Relaxed structures from a DFT study of an adlayer of N(CH3)2 on Si-terminated C54-TiSi2(111)

They can include metastable forms and reference structures, such as a clean host or a free molecule. Learned potentials proposed many of the starting structures, and made any amorphous part.

A slab (C20H60N10Si48Ti24), relaxed in rev-vdW-DF2 with the first 30 atoms held:
162
Lattice="11.8869 0 0 -3.2621 11.4608 0 0 0 25" pbc="T T F"
Si 0.07 2.651 6
Si 6.014 2.651 6
Si 2.945 6.471 6
Si 8.889 6.471 6
Si -0.123 10.292 6
Si 5.82 10.292 6
Si 3.042 1.896 6.934
Si 8.986 1.896 6.934
Si -0.026 5.716 6.934
Si 5.917 5.716 6.934
Si 2.849 9.536 6.934
Si 8.792 9.536 6.934
Ti 5.072 0.384 7.256
Ti 11.016 0.384 7.256
Ti 2.004 4.204 7.256
Ti 7.947 4.204 7.256
Ti -1.065 8.024 7.256
Ti 4.879 8.024 7.256
Ti -0.968 3.448 8.19
Ti 4.975 3.448 8.19
Ti 1.907 7.269 8.19
Ti 7.85 7.269 8.19
Ti -1.162 11.089 8.19
Ti 4.782 11.089 8.19
Si 1.062 1.936 8.512
Si 7.005 1.936 8.512
Si 3.937 5.757 8.512
Si 9.88 5.757 8.512
Si 0.868 9.577 8.512
Si 6.812 9.577 8.512
Si 4.012 1.203 9.427
Si 9.936 1.191 9.43
Si 0.913 5.015 9.434
Si 6.843 5.028 9.432
Si 3.806 8.849 9.402
Si -2.121 8.85 9.412
Si 2.915 3.451 9.695
Si 8.843 3.462 9.696
Si -0.143 7.285 9.665
Si 5.801 7.301 9.682
Si 2.706 11.103 9.702
Si 8.658 11.1 9.712
Si 2.824 6.488 10.57
Si 8.788 6.482 10.599
Si -0.012 2.686 10.693
Si 5.932 2.715 10.716
Si -0.162 10.324 10.749
Si 5.759 10.29 10.732
Ti 2.01 1.148 11
Ti 7.934 1.147 11.017
Ti 1.839 8.776 10.982
Ti 7.794 8.778 10.995
Ti -1.077 5.012 11.071
Ti 4.836 5.021 11.102
Ti 1.849 4.186 11.912
Ti 4.722 7.933 11.889
Ti -1.15 7.991 11.872
Ti 4.976 0.337 11.999
Ti 10.872 0.283 11.991
Ti 7.813 4.223 11.96
Si 3.95 2.709 12.136
Si 9.908 2.694 12.096
Si -2.17 10.304 12.078
Si 3.775 10.289 12.065
Si 0.966 6.588 12.154
Si 6.902 6.63 12.163
Si 3.183 6.288 13.248
Si 9.073 6.724 13.281
Si -0.232 2.05 13.762
Si 5.826 2.11 13.834
N 0.869 3.532 13.791
N 6.736 3.717 13.814
H 8.805 4.337 13.75
Si -0.264 9.109 13.907
Si 5.241 9.311 13.905
N 0.871 10.588 13.859
N 6.464 10.723 13.887
H 2.299 0.161 13.995
H -0.788 4.832 13.978
H 4.879 4.625 14.09
H 7.891 9.24 14.222
H 7.99 0.386 14.337
H 9.459 1.332 14.252
H 6.241 5.715 14.333
H 3.73 1.125 14.36
H 2.24 2.085 14.417
H 2.875 3.731 14.449
C 8.075 3.737 14.382
H 2.857 11.101 14.401
C 3.281 0.14 14.497
H 8.495 2.738 14.467
C 0.156 4.609 14.494
C 5.891 4.695 14.508
H 0.764 5.516 14.513
H 2.49 9.386 14.534
C 9.063 0.373 14.589
C 1.992 3.119 14.649
H 8.448 10.865 14.645
C 7.584 10.193 14.678
C 2.077 10.387 14.687
H 1.519 7.629 14.784
N 2.955 6.128 15.067
N 8.971 6.603 15.061
H 7.012 7.283 15.104
H 8.101 4.262 15.346
H 9.291 8.883 15.337
H -0.043 4.304 15.53
H -0.87 6.452 15.546
N -0.446 1.873 15.553
H 5.876 4.487 15.588
C 2.062 7.125 15.599
N 4.781 9.228 15.635
H -0.114 11.411 15.572
H 9.21 0.304 15.674
N 5.678 1.992 15.655
H 1.724 3.205 15.712
H 5.14 7.154 15.7
N -0.543 9.032 15.676
H 7.299 10.022 15.736
H 1.864 10.564 15.746
H 1.173 0.548 15.751
C 7.769 6.89 15.789
H 9.812 3.171 15.886
H 3.926 4.406 15.854
H 7.777 1.871 16.026
H 3.577 2.144 16.018
C 10.036 6.188 15.952
C -1.911 9.179 16.125
H 9.999 5.108 16.17
C 3.365 5.279 16.17
H 2.602 7.89 16.177
H 4 11.135 16.169
H 7.347 6.014 16.327
H 1.303 6.673 16.269
C 0.446 1.081 16.365
C 10.507 2.533 16.434
C 5.058 8.01 16.375
H -2.113 10.213 16.442
C 4.523 2.018 16.541
C 6.84 2.116 16.525
H 7.954 7.66 16.561
C 4.403 10.232 16.619
H 2.473 4.918 16.724
H 1.338 9.072 16.708
H 3.985 5.817 16.912
H 9.937 6.694 16.927
C 0.273 9.205 16.87
H 11.772 0.335 16.969
H 9.914 1.799 17.023
H 6.935 3.138 16.96
H 5.976 8.106 16.988
H -2.1 8.552 17.012
H 1.014 1.709 17.089
H 4.241 7.809 17.089
H 4.46 1.095 17.155
H -0.856 3.173 17.178
H 4.615 2.862 17.256
H 3.621 9.813 17.286
H 0.118 10.208 17.328
H 5.252 10.516 17.28
H 6.742 1.426 17.385
H -0.045 8.464 17.631

A slab (C20H60N10Si48Ti24), relaxed in rev-vdW-DF2 with the first 30 atoms held:
162
Lattice="11.8869 0 0 -3.2621 11.4608 0 0 0 25" pbc="T T F"
Si 0.07 2.651 6
Si 6.014 2.651 6
Si 2.945 6.471 6
Si 8.889 6.471 6
Si -0.123 10.292 6
Si 5.82 10.292 6
Si 3.042 1.896 6.934
Si 8.986 1.896 6.934
Si -0.026 5.716 6.934
Si 5.917 5.716 6.934
Si 2.849 9.536 6.934
Si 8.792 9.536 6.934
Ti 5.072 0.384 7.256
Ti 11.016 0.384 7.256
Ti 2.004 4.204 7.256
Ti 7.947 4.204 7.256
Ti -1.065 8.024 7.256
Ti 4.879 8.024 7.256
Ti -0.968 3.448 8.19
Ti 4.975 3.448 8.19
Ti 1.907 7.269 8.19
Ti 7.85 7.269 8.19
Ti -1.162 11.089 8.19
Ti 4.782 11.089 8.19
Si 1.062 1.936 8.512
Si 7.005 1.936 8.512
Si 3.937 5.757 8.512
Si 9.88 5.757 8.512
Si 0.868 9.577 8.512
Si 6.812 9.577 8.512
Si 4.006 1.205 9.428
Si 9.946 1.199 9.43
Si 0.925 5.006 9.435
Si 6.843 5.027 9.429
Si -2.134 8.844 9.399
Si 3.805 8.844 9.416
Si 8.848 3.447 9.681
Si 2.921 3.455 9.712
Si -0.141 7.278 9.654
Si 5.79 7.306 9.708
Si 2.709 11.102 9.699
Si 8.652 11.102 9.701
Si 2.825 6.486 10.628
Si 8.752 6.464 10.594
Si -0.016 2.699 10.694
Si 5.909 2.7 10.712
Si -0.187 10.319 10.699
Si 5.767 10.307 10.763
Ti 2.004 1.161 11.016
Ti 7.939 1.158 11.006
Ti -1.084 5.011 11.042
Ti 1.82 8.785 10.989
Ti 7.796 8.776 11.011
Ti 4.853 5.016 11.075
Ti -1.209 7.941 11.815
Ti 1.843 4.2 11.928
Ti 7.81 4.218 11.886
Ti 4.941 0.342 11.971
Ti 10.909 0.335 11.979
Ti 4.677 7.962 11.96
Si 9.907 2.743 12.123
Si -2.156 10.296 12.07
Si 3.761 10.318 12.074
Si 3.982 2.751 12.209
Si 0.952 6.609 12.192
Si 6.839 6.616 12.164
Si 8.939 6.799 13.306
Si 3.072 6.508 13.437
Si 5.904 2.038 13.749
Si -0.455 9.24 13.742
Si -0.154 2.086 13.776
N 0.835 3.646 13.82
N 6.968 3.556 13.798
N 0.673 10.747 13.755
H -0.975 4.743 13.887
H 2.219 0.483 14.008
H 5.207 4.737 13.959
N 6.593 10.573 13.961
H 9.66 1.204 14.082
H 8.2 9.228 14.114
Si 5.295 9.284 14.061
H 8.165 0.326 14.217
H 2.135 9.314 14.251
H 8.716 2.537 14.425
C -0.023 4.669 14.432
H 6.735 5.53 14.449
H 0.452 5.659 14.388
H 8.642 10.92 14.386
C 3.176 0.289 14.516
C 9.221 0.311 14.529
H 2.431 2.436 14.458
C 6.174 4.594 14.458
H 2.66 10.979 14.507
H 3.739 1.216 14.587
C 7.864 10.167 14.575
C 1.801 10.305 14.589
C 1.958 3.373 14.742
C 8.102 3.381 14.722
H 2.703 4.174 14.669
H 8.713 4.295 14.695
H 5.233 6.685 15.034
N 8.728 6.809 15.088
N 3.207 6.244 15.243
H 6.811 7.655 15.199
H 1.065 7.641 15.375
N 5.643 1.882 15.535
H 6.028 4.3 15.503
H -0.215 4.413 15.482
H -1.193 6.238 15.495
N -0.605 8.903 15.491
H -0.258 11.402 15.547
H 9.294 0.408 15.619
N -0.4 1.912 15.567
H 1.487 10.268 15.639
H 4.088 3.3 15.7
H 3.037 8.441 15.728
H 7.807 10.002 15.655
H 1.178 0.544 15.768
H 7.742 3.231 15.756
H 1.606 3.301 15.783
C 4.536 6.366 15.807
N 4.886 9.462 15.806
H 7.123 0.411 15.901
H 9.959 3.329 15.937
C 7.58 7.227 15.852
C 9.727 6.293 15.989
H 1.329 5.639 16.082
C 0.423 8.114 16.128
H -2.24 10.084 16.08
H 4.85 5.407 16.242
C 4.65 2.594 16.315
C 0.462 1.089 16.378
C 6.433 1.07 16.434
H 9.453 5.293 16.386
C 2.359 5.84 16.359
H 7.129 6.392 16.428
C 3.621 9.064 16.403
C 10.583 2.608 16.458
C -1.398 9.55 16.509
H 4.581 7.082 16.635
H 7.873 7.998 16.591
H 3.045 9.948 16.709
H 6.636 10.379 16.684
H 3.929 1.895 16.794
H 2.766 4.932 16.846
H -0.008 7.328 16.771
H 1.065 8.729 16.793
H 9.829 6.948 16.87
C 5.682 9.931 16.942
H 11.772 0.356 16.983
H 9.915 1.899 16.997
H 5.777 0.438 17.07
H 1.045 1.7 17.106
H 7.032 1.697 17.132
H 5.125 3.171 17.138
H 2.36 6.63 17.134
H -0.802 10.268 17.121
H -0.741 3.162 17.242
H -1.798 8.807 17.225
H 3.792 8.495 17.335
H 5.113 10.688 17.517
H 5.879 9.086 17.634

A slab (C22H66N11Si48Ti24), relaxed in rev-vdW-DF2 with the first 30 atoms held:
171
Lattice="11.8869 0 0 -3.2621 11.4608 0 0 0 25" pbc="T T F"
Si 0.07 2.651 6
Si 6.014 2.651 6
Si 2.945 6.471 6
Si 8.889 6.471 6
Si -0.123 10.292 6
Si 5.82 10.292 6
Si 3.042 1.896 6.934
Si 8.986 1.896 6.934
Si -0.026 5.716 6.934
Si 5.917 5.716 6.934
Si 2.849 9.536 6.934
Si 8.792 9.536 6.934
Ti 5.072 0.384 7.256
Ti 11.016 0.384 7.256
Ti 2.004 4.204 7.256
Ti 7.947 4.204 7.256
Ti -1.065 8.024 7.256
Ti 4.879 8.024 7.256
Ti -0.968 3.448 8.19
Ti 4.975 3.448 8.19
Ti 1.907 7.269 8.19
Ti 7.85 7.269 8.19
Ti -1.162 11.089 8.19
Ti 4.782 11.089 8.19
Si 1.062 1.936 8.512
Si 7.005 1.936 8.512
Si 3.937 5.757 8.512
Si 9.88 5.757 8.512
Si 0.868 9.577 8.512
Si 6.812 9.577 8.512
Si 3.985 1.202 9.421
Si 9.924 1.204 9.4
Si 0.911 5.005 9.41
Si 6.88 5.029 9.428
Si -2.169 8.856 9.398
Si 3.839 8.909 9.411
Si -0.224 7.312 9.639
Si 2.912 3.468 9.704
Si 8.839 3.475 9.697
Si 5.807 7.296 9.702
Si 2.704 11.123 9.717
Si 8.649 11.104 9.676
Si -0.056 2.624 10.605
Si 3.067 6.717 10.55
Si 5.923 2.652 10.73
Si -0.191 10.318 10.732
Si 5.758 10.332 10.719
Si 8.823 6.45 10.751
Ti 1.978 1.16 10.999
Ti 7.949 1.166 10.97
Ti -1.044 4.913 11.037
Ti 4.858 4.97 11.014
Ti 1.844 8.833 11.004
Ti 7.754 8.784 10.987
Si 0.982 6.475 11.726
Ti 10.874 0.364 11.912
Ti 4.932 0.331 12.016
Ti 1.778 4.071 11.999
Ti 7.752 4.141 11.986
Ti -1.132 7.946 11.986
Ti 4.855 8.068 12.005
Si 3.93 2.671 12.072
Si 9.863 2.692 12.071
Si 6.777 6.492 12.098
Si -2.179 10.363 12.07
Si 3.82 10.423 12.191
Si 3.341 5.888 12.866
Si -0.056 2.907 13.387
H 8.386 8.93 13.369
H 5.1 4.52 13.629
H 2.016 8.257 13.635
N 9.412 7.124 13.676
H -0.333 7.291 13.713
H -1.036 5.634 13.812
Si -0.524 9.638 13.834
H 1.974 0.768 13.872
H 8.331 0.849 13.947
Si 5.72 1.8 13.925
N 6.775 3.295 13.868
N 3.872 7.279 13.911
Si 5.752 9.617 13.894
N 6.819 11.133 13.896
Si 8.304 5.758 13.968
N 0.516 11.118 13.961
N 2.392 4.895 14.089
C -1.179 6.673 14.15
H 8.82 3.028 14.25
C 8.673 8.272 14.204
H 1.111 6.527 14.329
C 2.86 8.225 14.344
H 3.359 1.678 14.428
C 5.862 4.297 14.392
H 3.288 9.227 14.359
C 2.885 0.706 14.483
C 9.245 0.693 14.532
H 3.706 3.347 14.509
H 8.738 10.415 14.483
H -0.144 0.674 14.631
H 9.831 1.61 14.601
H 6.363 5.248 14.578
H 7.731 7.94 14.658
C 7.894 3.093 14.817
H 2.485 11.009 14.767
C 8.005 11.158 14.764
C 1.469 5.674 14.902
H 9.264 8.821 14.933
C 2.901 3.898 14.989
H 5.713 6.932 14.954
H 1.488 9.595 15.043
C 1.471 10.678 15.009
C 4.635 6.806 15.095
N -0.298 2.984 15.225
H 2.099 3.202 15.239
H 10.047 4.421 15.191
H 0.627 5.045 15.208
H -0.995 6.731 15.223
H 5.386 3.968 15.323
H 4.41 5.758 15.31
H 2.495 7.977 15.348
H 7.788 2.209 15.434
H 2.632 0.498 15.527
H 7.99 3.926 15.501
H 8.995 0.373 15.56
N -0.795 9.321 15.672
N 5.563 9.48 15.716
N 5.477 1.746 15.782
H 1.978 6.037 15.817
N 8.094 6.035 15.847
H 0.639 7.763 15.814
H 7.716 11.06 15.823
H 7.211 0.553 15.948
H 1.16 1.581 15.879
C 10.62 3.817 15.899
H 3.262 4.357 15.93
H 4.341 7.369 15.984
H 3.526 9.997 16.045
H 1.178 11.033 16.004
H 9.595 7.549 16.14
H 7.59 8.947 16.145
H -2.173 10.865 16.208
C 0.391 2.249 16.269
H 3.499 2.381 16.322
C 0.088 8.461 16.444
H 9.907 3.21 16.498
H 6.46 4.752 16.476
C 6.476 1.06 16.573
H -0.766 4.502 16.62
C 6.622 9.063 16.622
C 4.414 9.674 16.576
C 4.47 2.159 16.748
C 9.05 6.777 16.673
C -1.485 10.15 16.657
H -0.324 1.634 16.858
C 7.275 5.356 16.861
H 0.877 2.942 16.991
H 0.836 9.046 17.026
H 6.361 8.099 17.109
H 4.156 8.749 17.143
H 6.006 0.286 17.214
H 9.785 6.098 17.152
H -0.481 7.868 17.188
H 7.019 1.746 17.261
H 4.798 3.039 17.347
H -0.768 10.722 17.288
H -2.071 9.516 17.355
H 6.744 9.805 17.441
H 4.649 10.432 17.351
H 4.299 1.341 17.48
H 7.897 4.696 17.503
H 6.824 6.11 17.535
H 8.518 7.282 17.5

A slab (C22H66N11Si48Ti24), relaxed in rev-vdW-DF2 with the first 30 atoms held:
171
Lattice="11.8869 0 0 -3.2621 11.4608 0 0 0 25" pbc="T T F"
Si 0.07 2.651 6
Si 6.014 2.651 6
Si 2.945 6.471 6
Si 8.889 6.471 6
Si -0.123 10.292 6
Si 5.82 10.292 6
Si 3.042 1.896 6.934
Si 8.986 1.896 6.934
Si -0.026 5.716 6.934
Si 5.917 5.716 6.934
Si 2.849 9.536 6.934
Si 8.792 9.536 6.934
Ti 5.072 0.384 7.256
Ti 11.016 0.384 7.256
Ti 2.004 4.204 7.256
Ti 7.947 4.204 7.256
Ti -1.065 8.024 7.256
Ti 4.879 8.024 7.256
Ti -0.968 3.448 8.19
Ti 4.975 3.448 8.19
Ti 1.907 7.269 8.19
Ti 7.85 7.269 8.19
Ti -1.162 11.089 8.19
Ti 4.782 11.089 8.19
Si 1.062 1.936 8.512
Si 7.005 1.936 8.512
Si 3.937 5.757 8.512
Si 9.88 5.757 8.512
Si 0.868 9.577 8.512
Si 6.812 9.577 8.512
Si 3.981 1.204 9.432
Si 9.915 1.196 9.412
Si 0.908 4.872 9.377
Si -2.204 8.896 9.378
Si 3.835 8.864 9.406
Si 6.833 5.046 9.451
Si -0.296 7.434 9.554
Si 2.96 3.5 9.738
Si 8.812 3.455 9.672
Si 2.719 11.089 9.698
Si 8.67 11.129 9.693
Si 5.816 7.319 9.764
Si -0.047 2.617 10.576
Si 5.925 2.679 10.627
Si 8.84 6.48 10.719
Si 3.109 6.591 10.727
Si -0.189 10.331 10.72
Si 5.786 10.341 10.731
Ti -1.118 4.846 10.944
Ti 7.934 1.185 11.016
Ti 1.849 8.792 10.955
Ti 7.785 8.795 11.006
Ti 1.975 1.185 11.064
Ti 4.931 4.973 11.279
Si 0.842 6.372 11.302
Ti 10.916 0.339 11.912
Ti 4.963 0.353 11.917
Ti 1.844 4.111 11.992
Ti 7.781 4.134 11.955
Ti -1.142 7.934 11.952
Si 4.007 2.663 12.077
Si 9.882 2.696 12.09
Si 6.869 6.505 12.123
Ti 4.894 8.091 12.117
Si 3.853 10.445 12.117
Si -2.11 10.369 12.169
H 2.237 8.869 12.94
H 1.683 7.114 13.036
Si 0.085 2.659 13.254
Si 6.054 2.802 13.438
H -0.122 7.013 13.419
C 2.196 7.925 13.546
H 8.451 8.655 13.473
N 9.624 6.917 13.614
Si 3.927 5.726 13.756
Si -0.359 9.621 13.824
N 0.813 11.048 13.839
N 6.89 11.114 13.85
H 8.306 0.676 13.878
Si 8.646 5.411 13.947
H 2.357 0.808 13.958
H -0.782 5.484 13.969
N 3.502 7.506 14.009
Si 5.862 9.575 13.982
H 2.255 2.727 14.126
N 2.361 4.842 14.107
C -0.932 6.574 14.068
H 9.715 1.665 14.286
C 8.877 8.007 14.251
H 2.674 10.136 14.327
C 9.268 0.679 14.405
H 1.533 8.222 14.375
H 0.121 0.371 14.545
C 3.305 0.654 14.493
H 3.903 1.558 14.462
H 3.853 3.412 14.508
C 2.775 3.542 14.638
H 6.676 5.514 14.687
H 5.987 7.13 14.744
H 8.543 10.088 14.681
C 1.976 10.87 14.727
H 5.766 0.368 14.77
H 1.155 6.408 14.838
H 8.027 7.607 14.817
C 8.032 11.038 14.777
H -2.367 8.594 14.912
H 9.929 3.545 14.953
H 8.1 2.389 15.142
N -0.081 2.617 15.093
C 1.453 5.409 15.116
H -0.694 6.907 15.076
H 0.574 4.766 15.206
N 6.022 2.549 15.287
N 4.725 5.511 15.337
C 6.001 6.156 15.272
C 3.537 7.879 15.443
H 3.121 0.4 15.546
H 9.135 0.492 15.477
H 3.218 8.913 15.546
H 7.262 0.907 15.701
C 7.279 1.998 15.744
C 10.64 3.194 15.707
H 2.539 3.48 15.703
N -0.561 9.41 15.658
H 1.661 10.587 15.747
H 1.607 1.557 15.84
N 8.774 5.563 15.752
N 5.804 9.579 15.819
H 7.692 11.161 15.818
H 4.525 7.791 15.876
H 2.836 7.264 16.019
H 0.894 7.882 16.005
H -2.006 10.926 15.993
H 7.276 4.122 16.063
H 1.931 5.464 16.106
H 3.994 10.651 16.071
C 0.709 2.072 16.176
H 4.086 2.597 16.238
H -1.982 7.342 16.18
H 7.604 8.511 16.227
H 6.421 6.322 16.266
C 5.108 2.272 16.394
H 10.129 2.46 16.362
H -0.978 4.058 16.353
C 0.296 8.623 16.535
C -1.401 10.209 16.541
H 5.085 1.192 16.648
C 8.057 4.646 16.616
C 9.52 6.44 16.646
C 4.337 5.275 16.717
C 6.761 8.98 16.73
C 4.806 10.215 16.654
H 0.107 1.354 16.771
H 7.47 2.253 16.801
H 3.494 4.588 16.82
H 1.014 2.869 16.892
H 8.733 3.926 17.105
H -1.514 5.911 17.123
H 1.004 9.26 17.111
H -2.081 9.565 17.139
H 5.487 2.782 17.301
H 5.18 4.824 17.265
H 4.071 6.206 17.264
H -0.306 8.08 17.29
H -0.789 10.781 17.273
H 5.255 11.024 17.271
H 7.56 5.202 17.435
H 6.278 8.213 17.376
H 4.356 9.49 17.369
H 7.177 9.748 17.419
H 8.858 6.771 17.471

A slab (C22H66N11Si48Ti24), relaxed in rev-vdW-DF2 with the first 30 atoms held:
171
Lattice="11.8869 0 0 -3.2621 11.4608 0 0 0 25" pbc="T T F"
Si 0.07 2.651 6
Si 6.014 2.651 6
Si 2.945 6.471 6
Si 8.889 6.471 6
Si -0.123 10.292 6
Si 5.82 10.292 6
Si 3.042 1.896 6.934
Si 8.986 1.896 6.934
Si -0.026 5.716 6.934
Si 5.917 5.716 6.934
Si 2.849 9.536 6.934
Si 8.792 9.536 6.934
Ti 5.072 0.384 7.256
Ti 11.016 0.384 7.256
Ti 2.004 4.204 7.256
Ti 7.947 4.204 7.256
Ti -1.065 8.024 7.256
Ti 4.879 8.024 7.256
Ti -0.968 3.448 8.19
Ti 4.975 3.448 8.19
Ti 1.907 7.269 8.19
Ti 7.85 7.269 8.19
Ti -1.162 11.089 8.19
Ti 4.782 11.089 8.19
Si 1.062 1.936 8.512
Si 7.005 1.936 8.512
Si 3.937 5.757 8.512
Si 9.88 5.757 8.512
Si 0.868 9.577 8.512
Si 6.812 9.577 8.512
Si 3.978 1.202 9.432
Si 9.921 1.197 9.413
Si 0.911 4.864 9.372
Si -2.212 8.897 9.378
Si 3.838 8.866 9.404
Si 6.838 5.043 9.452
Si -0.303 7.439 9.553
Si 2.961 3.499 9.744
Si 8.814 3.456 9.676
Si 2.715 11.088 9.69
Si 8.672 11.128 9.697
Si 5.816 7.318 9.754
Si -0.04 2.62 10.583
Si 5.931 2.678 10.635
Si 8.847 6.476 10.719
Si 3.117 6.6 10.718
Si -0.199 10.322 10.722
Si 5.782 10.34 10.717
Ti -1.112 4.852 10.932
Ti 7.942 1.185 11.012
Ti 1.852 8.795 10.954
Ti 7.778 8.791 11.021
Ti 1.976 1.179 11.075
Ti 4.928 4.977 11.27
Si 0.856 6.371 11.278
Ti 4.963 0.349 11.907
Ti 10.905 0.35 11.909
Ti 1.853 4.106 12.006
Ti 7.785 4.131 11.972
Ti -1.159 7.915 11.951
Si 4.019 2.663 12.084
Si 9.9 2.714 12.104
Si 6.874 6.499 12.088
Ti 4.898 8.087 12.094
Si 3.85 10.441 12.115
Si -2.131 10.341 12.178
H 2.231 8.837 12.941
H 1.698 7.075 13.046
H -0.132 6.855 13.229
Si 0.111 2.617 13.277
Si 6.042 2.808 13.477
C 2.192 7.899 13.556
Si 3.957 5.74 13.741
N 9.639 6.9 13.695
Si -0.329 9.596 13.79
N 0.841 11.026 13.813
N 6.79 11.196 13.82
H 2.374 0.771 13.935
H 8.212 0.771 13.866
Si 5.78 9.651 13.934
Si 8.687 5.359 13.983
C -0.883 6.603 14.042
N 3.498 7.504 14.038
H 2.326 2.723 14.107
N 2.408 4.841 14.141
H -0.727 5.513 14.124
H 9.33 8.934 14.132
H 7.903 7.92 14.197
H 9.624 1.752 14.272
H 2.695 10.105 14.314
H 0.139 0.206 14.437
C 9.181 0.764 14.383
H 1.513 8.189 14.374
C 3.32 0.616 14.474
H 3.91 1.526 14.459
C 8.972 7.956 14.456
H 3.904 3.418 14.563
H 6.789 5.845 14.597
C 2.821 3.533 14.653
H 5.895 7.332 14.732
C 2 10.847 14.706
H 5.797 0.343 14.751
H 8.244 10.015 14.791
C 7.92 11.049 14.757
H 1.179 6.382 14.91
H -0.548 7.144 14.924
H 10.003 3.521 15.049
N -0.041 2.517 15.115
H 0.618 4.721 15.227
C 1.49 5.378 15.159
C 6.034 6.353 15.222
N 5.967 2.537 15.33
H 8.064 2.495 15.252
N 4.848 5.552 15.274
H 3.131 0.339 15.521
H 9.056 0.563 15.451
C 3.505 7.848 15.482
H 9.115 7.871 15.536
H 3.124 8.859 15.609
N -0.531 9.387 15.613
H 2.543 3.443 15.706
H 1.674 10.569 15.723
H 7.281 0.974 15.784
H 1.666 1.454 15.805
C 7.241 2.062 15.825
C 10.708 3.105 15.771
N 8.826 5.418 15.789
N 5.7 9.636 15.771
H -2.079 10.802 15.832
H 7.623 11.349 15.773
H 4.494 7.816 15.92
H 2.847 7.177 16.044
H 7.071 4.274 16.095
H 0.998 7.96 16.064
H 7.452 8.488 16.144
H 3.896 10.703 16.06
C 0.777 1.962 16.169
H 1.962 5.407 16.154
H 6.447 6.523 16.216
H 4.009 2.444 16.252
H -1.223 6.429 16.268
C 5.049 2.184 16.417
H 10.172 2.365 16.403
C -1.48 10.121 16.428
H -0.859 3.919 16.452
C 0.312 8.657 16.546
C 4.475 5.247 16.645
C 4.722 10.274 16.625
H 5.089 1.102 16.653
H 3.632 4.559 16.711
C 7.905 4.707 16.653
C 9.744 6.069 16.716
C 6.674 9.04 16.666
H 0.195 1.236 16.775
H 7.377 2.322 16.888
H 1.096 2.751 16.888
H -2.164 9.438 16.977
H 8.437 3.923 17.219
H 5.315 4.769 17.17
H 4.212 6.152 17.233
H 9.254 6.919 17.239
H 0.934 9.339 17.17
H -0.961 10.729 17.202
H 5.181 11.084 17.234
H 5.378 2.702 17.338
H -0.306 8.076 17.26
H 7.167 9.818 17.29
H 7.492 5.4 17.414
H 6.181 8.339 17.376
H 4.291 9.549 17.351
H 10.037 5.356 17.509
